Relaxed structures from a DFT study of V on Rh's site at the 1/2⟨110⟩ 60° dislocation in Rh (Fm-3m)

They can include metastable forms and reference structures, such as a clean host or a free molecule. Learned potentials proposed many of the starting structures, and made any amorphous part.

The defect in the dipole's cell (Rh629V), relaxed in PBEsol with the first 426 atoms held:
630
Lattice="40.6923 0 -0.6684 1.2043 26.2167 0.6924 0 0 8.0214" pbc="T T T"
Rh 19.523 1.009 -0.283
Rh 39.639 9.877 -0.299
Rh 29.058 0.848 -0.168
Rh 24.29 0.858 -0.246
Rh 25.884 3.016 -0.175
Rh 21.156 3.115 -0.21
Rh 22.783 5.244 -0.15
Rh 38.204 7.618 -0.202
Rh 33.828 0.95 -0.06
Rh 30.61 3.037 -0.112
Rh 35.337 3.162 -0.056
Rh 27.461 5.187 -0.125
Rh 32.133 5.243 -0.098
Rh 36.815 5.379 -0.078
Rh 24.398 7.395 -0.107
Rh 19.806 7.525 -0.113
Rh 21.406 9.667 -0.066
Rh 38.6 1.124 0.007
Rh 40.088 3.338 0.003
Rh 2.021 7.829 0.24
Rh 23.88 24.935 0.37
Rh 0.868 5.543 0.703
Rh 38.303 25.131 0.701
Rh 2.701 1.299 0.774
Rh 41.566 23.092 0.764
Rh 7.524 1.367 0.937
Rh 4.237 3.482 0.891
Rh 17.13 1.117 1.041
Rh 12.33 1.321 1.006
Rh 9.119 3.534 1.036
Rh 40.47 7.722 1.049
Rh 26.672 0.838 1.121
Rh 21.91 0.917 1.071
Rh 23.523 3.05 1.142
Rh 18.78 3.206 1.115
Rh 13.991 3.427 1.091
Rh 5.761 5.64 1.101
Rh 31.446 0.884 1.229
Rh 28.246 3.013 1.191
Rh 25.124 5.201 1.198
Rh 29.797 5.202 1.227
Rh 20.435 5.313 1.179
Rh 34.471 5.305 1.249
Rh 15.682 5.508 1.171
Rh 10.679 5.668 1.161
Rh 22.096 7.448 1.227
Rh 17.535 7.624 1.223
Rh 13.092 7.872 1.235
Rh 36.211 1.033 1.312
Rh 32.972 3.09 1.255
Rh 37.709 3.246 1.306
Rh 39.172 5.462 1.281
Rh 8.712 7.89 1.279
Rh 19.139 9.757 1.275
Rh 14.644 9.988 1.295
Rh 10.167 10.113 1.344
Rh 20.701 11.896 1.32
Rh 16.198 12.118 1.341
Rh 4.257 7.856 1.431
Rh 5.706 10.07 1.444
Rh 7.198 12.293 1.428
Rh 11.697 12.292 1.371
Rh 17.765 14.255 1.383
Rh 13.247 14.443 1.402
Rh 8.709 14.504 1.432
Rh 19.325 16.389 1.43
Rh 14.805 16.59 1.442
Rh 2.382 25.305 1.436
Rh 2.685 12.212 1.54
Rh 4.172 14.444 1.496
Rh 1.112 16.556 1.548
Rh 5.676 16.668 1.478
Rh 10.244 16.691 1.451
Rh 16.405 18.732 1.489
Rh 2.59 18.792 1.498
Rh 7.199 18.879 1.478
Rh 11.812 18.861 1.483
Rh 18.137 20.854 1.539
Rh 4.077 21.012 1.474
Rh 13.427 21.012 1.526
Rh 8.749 21.069 1.501
Rh 5.6 23.218 1.488
Rh 7.151 25.407 1.544
Rh 1.209 9.975 1.613
Rh 19.818 22.943 1.608
Rh 15.054 23.141 1.586
Rh 10.326 23.24 1.551
Rh 11.919 25.398 1.622
Rh 21.478 25.03 1.687
Rh 16.687 25.248 1.658
Rh 0.304 1.219 2.051
Rh 1.797 3.434 2.077
Rh 39.194 23.009 2.075
Rh 40.692 25.222 2.07
Rh 5.11 1.342 2.204
Rh 40.986 18.722 2.196
Rh 9.931 1.367 2.315
Rh 6.673 3.512 2.323
Rh 3.327 5.594 2.303
Rh 41.111 12.137 2.288
Rh 24.29 0.858 2.428
Rh 19.523 1.009 2.391
Rh 14.732 1.227 2.363
Rh 16.392 3.313 2.441
Rh 11.568 3.517 2.406
Rh 39.639 9.877 2.374
Rh 29.058 0.848 2.506
Rh 25.884 3.016 2.499
Rh 21.156 3.115 2.464
Rh 22.783 5.244 2.524
Rh 27.461 5.187 2.549
Rh 18.073 5.403 2.511
Rh 13.223 5.612 2.504
Rh 8.193 5.663 2.482
Rh 38.204 7.618 2.472
Rh 33.828 0.95 2.613
Rh 30.61 3.037 2.562
Rh 35.337 3.162 2.617
Rh 32.133 5.243 2.576
Rh 36.815 5.379 2.596
Rh 24.398 7.395 2.567
Rh 19.806 7.525 2.561
Rh 15.296 7.746 2.563
Rh 10.905 7.923 2.589
Rh 21.406 9.667 2.608
Rh 16.886 9.868 2.619
Rh 38.6 1.124 2.681
Rh 40.088 3.338 2.677
Rh 6.492 7.859 2.666
Rh 7.936 10.096 2.723
Rh 12.404 10.082 2.652
Rh 18.446 12.002 2.666
Rh 13.949 12.223 2.691
Rh 9.446 12.31 2.731
Rh 15.511 14.36 2.73
Rh 4.946 12.263 2.812
Rh 6.442 14.485 2.795
Rh 10.978 14.492 2.751
Rh 17.072 16.499 2.775
Rh 3.393 16.621 2.843
Rh 7.96 16.694 2.798
Rh 12.528 16.655 2.783
Rh 18.676 18.633 2.826
Rh 4.893 18.845 2.82
Rh 14.114 18.809 2.823
Rh 9.506 18.885 2.816
Rh 1.739 20.95 2.801
Rh 6.413 21.054 2.822
Rh 3.238 23.165 2.794
Rh 4.764 25.371 2.82
Rh 2.021 7.829 2.913
Rh 3.464 10.04 2.855
Rh 1.901 14.385 2.884
Rh 20.527 20.749 2.879
Rh 15.775 20.943 2.871
Rh 11.086 21.055 2.852
Rh 17.43 23.051 2.935
Rh 7.963 23.243 2.859
Rh 12.687 23.206 2.908
Rh 9.538 25.418 2.928
Rh 23.88 24.935 3.044
Rh 19.08 25.14 3.009
Rh 14.3 25.339 2.979
Rh 2.701 1.299 3.447
Rh 0.868 5.543 3.376
Rh 41.566 23.092 3.438
Rh 38.303 25.131 3.375
Rh 7.524 1.367 3.611
Rh 4.237 3.482 3.565
Rh 21.91 0.917 3.744
Rh 17.13 1.117 3.714
Rh 12.33 1.321 3.679
Rh 9.119 3.534 3.71
Rh 40.47 7.722 3.722
Rh 26.672 0.838 3.795
Rh 23.523 3.05 3.816
Rh 18.78 3.206 3.788
Rh 13.991 3.427 3.765
Rh 15.682 5.508 3.845
Rh 5.761 5.64 3.775
Rh 10.679 5.668 3.835
Rh 31.446 0.884 3.903
Rh 28.247 3.013 3.864
Rh 32.972 3.09 3.929
Rh 25.124 5.201 3.871
Rh 29.797 5.202 3.901
Rh 20.435 5.313 3.852
Rh 34.471 5.305 3.923
Rh 22.096 7.448 3.901
Rh 17.535 7.624 3.897
Rh 13.092 7.872 3.909
Rh 19.139 9.757 3.949
Rh 36.211 1.033 3.985
Rh 37.709 3.246 3.98
Rh 39.172 5.462 3.955
Rh 8.712 7.89 3.953
Rh 14.644 9.988 3.969
Rh 10.167 10.113 4.018
Rh 20.7 11.896 3.994
Rh 16.198 12.118 4.015
Rh 11.697 12.292 4.044
Rh 4.257 7.856 4.105
Rh 5.706 10.07 4.117
Rh 7.198 12.293 4.102
Rh 17.765 14.255 4.057
Rh 13.247 14.443 4.076
Rh 8.709 14.504 4.106
Rh 19.325 16.389 4.104
Rh 14.805 16.59 4.116
Rh 10.244 16.691 4.125
Rh 4.077 21.012 4.148
Rh 2.382 25.305 4.11
Rh 2.685 12.212 4.213
Rh 4.172 14.444 4.17
Rh 1.112 16.556 4.222
Rh 5.676 16.668 4.152
Rh 16.405 18.732 4.162
Rh 2.59 18.792 4.172
Rh 7.199 18.879 4.152
Rh 11.812 18.861 4.156
Rh 18.137 20.854 4.213
Rh 13.427 21.012 4.2
Rh 8.749 21.069 4.175
Rh 5.6 23.218 4.161
Rh 10.326 23.24 4.225
Rh 7.151 25.407 4.217
Rh 1.209 9.975 4.286
Rh 19.818 22.943 4.282
Rh 15.054 23.141 4.26
Rh 16.687 25.248 4.332
Rh 11.919 25.398 4.295
Rh 21.478 25.03 4.36
Rh 0.304 1.219 4.725
Rh 39.194 23.009 4.749
Rh 40.692 25.222 4.744
Rh 1.797 3.434 4.751
Rh 5.11 1.342 4.877
Rh 40.986 18.722 4.87
Rh 14.732 1.227 5.036
Rh 9.931 1.367 4.989
Rh 6.672 3.512 4.996
Rh 3.327 5.594 4.977
Rh 39.639 9.877 5.048
Rh 41.111 12.137 4.962
Rh 24.29 0.858 5.102
Rh 19.523 1.009 5.065
Rh 21.156 3.115 5.138
Rh 16.392 3.313 5.115
Rh 11.568 3.517 5.079
Rh 38.204 7.618 5.146
Rh 29.058 0.848 5.18
Rh 25.884 3.016 5.173
Rh 30.61 3.037 5.236
Rh 22.783 5.244 5.198
Rh 27.461 5.187 5.223
Rh 32.133 5.243 5.25
Rh 18.073 5.403 5.184
Rh 13.223 5.612 5.177
Rh 8.193 5.663 5.156
Rh 24.398 7.395 5.241
Rh 19.806 7.525 5.234
Rh 15.296 7.746 5.237
Rh 33.828 0.95 5.287
Rh 35.337 3.162 5.291
Rh 40.088 3.338 5.35
Rh 36.815 5.379 5.27
Rh 6.492 7.859 5.34
Rh 10.905 7.923 5.263
Rh 21.406 9.667 5.282
Rh 16.886 9.868 5.293
Rh 12.404 10.082 5.325
Rh 18.446 12.002 5.34
Rh 38.6 1.124 5.354
Rh 7.936 10.096 5.397
Rh 13.949 12.223 5.365
Rh 9.446 12.31 5.404
Rh 15.511 14.36 5.403
Rh 10.978 14.492 5.425
Rh 17.072 16.499 5.448
Rh 3.464 10.04 5.529
Rh 4.946 12.263 5.486
Rh 6.442 14.485 5.469
Rh 3.393 16.621 5.517
Rh 7.96 16.694 5.472
Rh 12.528 16.655 5.456
Rh 18.676 18.633 5.5
Rh 4.893 18.845 5.494
Rh 14.114 18.809 5.497
Rh 9.506 18.885 5.49
Rh 1.739 20.95 5.475
Rh 15.775 20.943 5.544
Rh 6.413 21.054 5.496
Rh 11.086 21.055 5.526
Rh 3.238 23.165 5.468
Rh 7.963 23.243 5.533
Rh 4.764 25.371 5.494
Rh 2.021 7.829 5.587
Rh 1.901 14.385 5.557
Rh 20.527 20.749 5.552
Rh 17.43 23.051 5.608
Rh 12.687 23.206 5.582
Rh 9.538 25.418 5.602
Rh 23.88 24.935 5.718
Rh 19.08 25.14 5.682
Rh 14.3 25.339 5.653
Rh 0.868 5.543 6.05
Rh 38.303 25.131 6.049
Rh 2.701 1.299 6.121
Rh 41.566 23.092 6.112
Rh 4.237 3.482 6.239
Rh 7.524 1.367 6.284
Rh 21.91 0.917 6.418
Rh 17.13 1.117 6.388
Rh 12.33 1.321 6.353
Rh 13.991 3.427 6.438
Rh 9.119 3.534 6.383
Rh 5.761 5.64 6.449
Rh 40.47 7.722 6.396
Rh 26.672 0.838 6.469
Rh 23.523 3.05 6.489
Rh 28.247 3.013 6.538
Rh 18.78 3.206 6.462
Rh 25.124 5.201 6.545
Rh 20.435 5.313 6.526
Rh 15.682 5.508 6.518
Rh 10.679 5.668 6.509
Rh 31.446 0.884 6.576
Rh 32.972 3.09 6.603
Rh 29.797 5.202 6.575
Rh 34.471 5.305 6.596
Rh 39.172 5.462 6.629
Rh 22.096 7.448 6.574
Rh 17.535 7.624 6.571
Rh 8.712 7.89 6.627
Rh 13.092 7.872 6.583
Rh 19.139 9.757 6.622
Rh 14.644 9.988 6.643
Rh 36.211 1.033 6.659
Rh 37.709 3.246 6.654
Rh 10.167 10.113 6.691
Rh 20.701 11.896 6.667
Rh 16.198 12.118 6.689
Rh 11.697 12.292 6.718
Rh 17.765 14.255 6.731
Rh 4.257 7.856 6.778
Rh 5.706 10.071 6.791
Rh 7.198 12.293 6.775
Rh 4.172 14.444 6.843
Rh 13.247 14.443 6.75
Rh 8.709 14.504 6.78
Rh 19.325 16.389 6.778
Rh 14.805 16.59 6.79
Rh 5.676 16.668 6.826
Rh 10.244 16.691 6.799
Rh 16.405 18.732 6.836
Rh 2.59 18.792 6.846
Rh 7.199 18.879 6.826
Rh 11.812 18.861 6.83
Rh 4.077 21.012 6.821
Rh 8.749 21.069 6.848
Rh 5.6 23.218 6.835
Rh 2.382 25.305 6.784
Rh 2.685 12.212 6.887
Rh 1.112 16.556 6.895
Rh 18.137 20.854 6.886
Rh 13.427 21.012 6.874
Rh 15.054 23.141 6.934
Rh 10.326 23.24 6.898
Rh 7.151 25.407 6.891
Rh 1.209 9.975 6.96
Rh 19.818 22.943 6.956
Rh 21.478 25.03 7.035
Rh 16.687 25.248 7.006
Rh 11.919 25.398 6.969
Rh 0.304 1.219 7.398
Rh 1.797 3.434 7.424
Rh 39.194 23.009 7.422
Rh 40.692 25.222 7.417
Rh 40.986 18.722 7.544
Rh 5.11 1.342 7.551
Rh 41.111 12.137 7.635
Rh 14.732 1.227 7.71
Rh 9.931 1.367 7.662
Rh 6.672 3.512 7.67
Rh 3.327 5.594 7.651
Rh 16.392 3.313 7.788
Rh 11.568 3.517 7.753
Rh 8.193 5.663 7.829
Rh 18.073 5.403 7.858
Rh 13.223 5.612 7.851
Rh 15.296 7.746 7.911
Rh 10.905 7.924 7.936
Rh 6.492 7.859 8.014
Rh 16.886 9.868 7.967
Rh 12.404 10.082 7.999
Rh 18.446 12.002 8.014
Rh 13.949 12.223 8.038
Rh 7.936 10.096 8.07
Rh 9.446 12.31 8.078
Rh 15.511 14.36 8.078
Rh 6.442 14.485 8.143
Rh 10.978 14.492 8.1
Rh 17.072 16.499 8.123
Rh 7.96 16.694 8.146
Rh 12.528 16.655 8.131
Rh 1.739 20.95 8.149
Rh 3.238 23.165 8.142
Rh 3.464 10.04 8.202
Rh 4.946 12.263 8.16
Rh 1.901 14.385 8.232
Rh 3.393 16.621 8.191
Rh 18.676 18.633 8.174
Rh 4.893 18.845 8.168
Rh 14.114 18.809 8.171
Rh 9.506 18.885 8.164
Rh 20.527 20.749 8.227
Rh 15.775 20.943 8.219
Rh 6.413 21.054 8.171
Rh 11.086 21.055 8.2
Rh 7.963 23.243 8.207
Rh 4.764 25.371 8.168
Rh 17.43 23.051 8.283
Rh 12.687 23.206 8.256
Rh 14.3 25.339 8.327
Rh 9.538 25.418 8.276
Rh 19.08 25.14 8.357
Rh 35.098 9.701 -0.171
Rh 36.578 11.95 -0.232
Rh 33.525 14.044 -0.158
Rh 29.011 7.378 -0.102
Rh 33.619 7.464 -0.121
Rh 25.967 9.565 -0.075
Rh 30.534 9.594 -0.101
Rh 27.497 11.742 -0.054
Rh 32.037 11.819 -0.118
V 30.504 16.223 -0.06
Rh 22.965 11.813 -0.026
Rh 24.517 13.965 0.008
Rh 29.027 13.987 -0.049
Rh 26.048 16.14 0.035
Rh 23.122 18.385 0.142
Rh 27.501 18.368 0.1
Rh 25.527 20.586 0.216
Rh 30.447 20.601 0.278
Rh 27.089 22.722 0.34
Rh 22.219 22.829 0.285
Rh 28.687 24.887 0.439
Rh 31.969 22.768 0.48
Rh 33.508 24.954 0.6
Rh 35.34 20.711 0.668
Rh 36.813 22.916 0.703
Rh 40.087 20.876 0.785
Rh 40.323 14.306 0.943
Rh 38.7 18.637 0.911
Rh 38.845 12.043 1.032
Rh 37.264 16.376 1.008
Rh 37.373 9.781 1.11
Rh 35.788 14.12 1.1
Rh 34.193 18.421 1.14
Rh 26.705 7.371 1.234
Rh 31.316 7.411 1.23
Rh 35.917 7.534 1.186
Rh 32.817 9.635 1.206
Rh 34.306 11.874 1.17
Rh 31.261 14.018 1.226
Rh 32.72 16.212 1.181
Rh 23.683 9.6 1.267
Rh 28.252 9.561 1.253
Rh 25.233 11.764 1.3
Rh 29.77 11.78 1.254
Rh 26.768 13.947 1.321
Rh 28.296 16.156 1.309
Rh 22.263 14.032 1.36
Rh 23.808 16.173 1.399
Rh 29.726 18.363 1.37
Rh 25.31 18.328 1.462
Rh 20.917 18.51 1.487
Rh 22.985 20.644 1.547
Rh 28.011 20.59 1.568
Rh 24.641 22.738 1.644
Rh 32.881 20.655 1.737
Rh 29.538 22.737 1.726
Rh 26.28 24.887 1.735
Rh 31.099 24.912 1.844
Rh 34.411 22.818 1.968
Rh 35.906 25.034 1.998
Rh 37.73 20.793 2.099
Rh 39.528 16.474 2.275
Rh 36.436 18.532 2.335
Rh 36.579 11.949 2.441
Rh 38.057 14.21 2.352
Rh 35.007 16.28 2.445
Rh 35.099 9.7 2.503
Rh 33.518 14.048 2.52
Rh 29.011 7.377 2.572
Rh 33.618 7.466 2.554
Rh 25.967 9.565 2.599
Rh 30.533 9.588 2.573
Rh 22.964 11.812 2.648
Rh 27.505 11.754 2.618
Rh 32.04 11.804 2.561
Rh 29.018 13.969 2.624
Rh 30.512 16.181 2.57
Rh 31.953 18.398 2.623
Rh 24.515 13.962 2.681
Rh 20.014 14.139 2.709
Rh 26.038 16.143 2.717
Rh 21.571 16.268 2.757
Rh 23.122 18.385 2.815
Rh 27.505 18.361 2.772
Rh 25.526 20.588 2.89
Rh 30.453 20.614 2.953
Rh 27.092 22.716 3.013
Rh 22.219 22.829 2.959
Rh 28.685 24.886 3.113
Rh 31.974 22.774 3.154
Rh 35.341 20.71 3.343
Rh 33.509 24.955 3.273
Rh 36.814 22.916 3.377
Rh 40.087 20.876 3.459
Rh 40.324 14.305 3.616
Rh 38.7 18.638 3.585
Rh 38.845 12.042 3.706
Rh 37.261 16.376 3.683
Rh 37.373 9.781 3.784
Rh 34.31 11.874 3.843
Rh 35.79 14.115 3.771
Rh 34.191 18.421 3.815
Rh 26.704 7.371 3.908
Rh 31.316 7.409 3.904
Rh 35.918 7.533 3.86
Rh 23.684 9.601 3.941
Rh 28.251 9.563 3.927
Rh 32.817 9.637 3.881
Rh 29.771 11.778 3.931
Rh 31.263 14.001 3.92
Rh 32.737 16.218 3.882
Rh 25.235 11.764 3.973
Rh 22.263 14.032 4.034
Rh 26.769 13.951 3.996
Rh 28.286 16.162 3.998
Rh 23.81 16.173 4.074
Rh 25.308 18.334 4.136
Rh 29.723 18.392 4.055
Rh 20.917 18.511 4.161
Rh 22.984 20.644 4.221
Rh 28.019 20.587 4.243
Rh 24.642 22.738 4.318
Rh 32.881 20.659 4.414
Rh 29.54 22.738 4.401
Rh 26.28 24.887 4.408
Rh 31.098 24.912 4.518
Rh 34.413 22.82 4.642
Rh 35.906 25.035 4.672
Rh 37.73 20.793 4.773
Rh 39.527 16.474 4.945
Rh 38.057 14.21 5.026
Rh 36.435 18.533 5.01
Rh 36.579 11.949 5.117
Rh 35.011 16.28 5.106
Rh 29.011 7.377 5.246
Rh 33.619 7.466 5.225
Rh 30.533 9.588 5.247
Rh 35.098 9.701 5.177
Rh 32.042 11.802 5.224
Rh 33.52 14.049 5.19
Rh 25.967 9.565 5.273
Rh 22.964 11.812 5.322
Rh 27.504 11.755 5.295
Rh 29.017 13.97 5.3
Rh 30.502 16.194 5.33
Rh 31.957 18.402 5.303
Rh 24.515 13.962 5.356
Rh 20.014 14.139 5.383
Rh 26.039 16.14 5.377
Rh 21.571 16.267 5.427
Rh 27.503 18.356 5.441
Rh 23.122 18.385 5.49
Rh 25.528 20.587 5.564
Rh 30.451 20.61 5.627
Rh 22.219 22.829 5.633
Rh 27.093 22.716 5.688
Rh 31.973 22.778 5.827
Rh 28.686 24.886 5.786
Rh 33.508 24.954 5.948
Rh 35.342 20.712 6.017
Rh 40.087 20.876 6.133
Rh 36.814 22.917 6.051
Rh 40.323 14.306 6.29
Rh 38.699 18.637 6.259
Rh 38.845 12.043 6.379
Rh 35.789 14.12 6.445
Rh 37.264 16.376 6.358
Rh 35.917 7.534 6.533
Rh 37.373 9.781 6.458
Rh 34.306 11.874 6.517
Rh 34.194 18.423 6.49
Rh 26.705 7.371 6.581
Rh 31.316 7.411 6.578
Rh 23.684 9.6 6.615
Rh 28.252 9.562 6.6
Rh 32.817 9.635 6.557
Rh 25.233 11.763 6.647
Rh 29.77 11.781 6.606
Rh 31.259 14.018 6.605
Rh 32.723 16.218 6.571
Rh 26.768 13.947 6.672
Rh 22.263 14.032 6.708
Rh 23.808 16.173 6.749
Rh 28.298 16.16 6.7
Rh 29.719 18.362 6.733
Rh 25.31 18.327 6.808
Rh 20.917 18.51 6.834
Rh 22.985 20.644 6.894
Rh 28.016 20.587 6.914
Rh 24.642 22.738 6.992
Rh 32.881 20.663 7.081
Rh 29.539 22.737 7.076
Rh 26.28 24.887 7.081
Rh 31.098 24.912 7.192
Rh 34.409 22.818 7.315
Rh 35.905 25.035 7.346
Rh 37.73 20.792 7.447
Rh 39.53 16.474 7.621
Rh 38.057 14.211 7.7
Rh 36.434 18.529 7.685
Rh 35 16.279 7.787
Rh 31.949 18.379 7.982
Rh 20.015 14.139 8.057
Rh 21.569 16.268 8.103
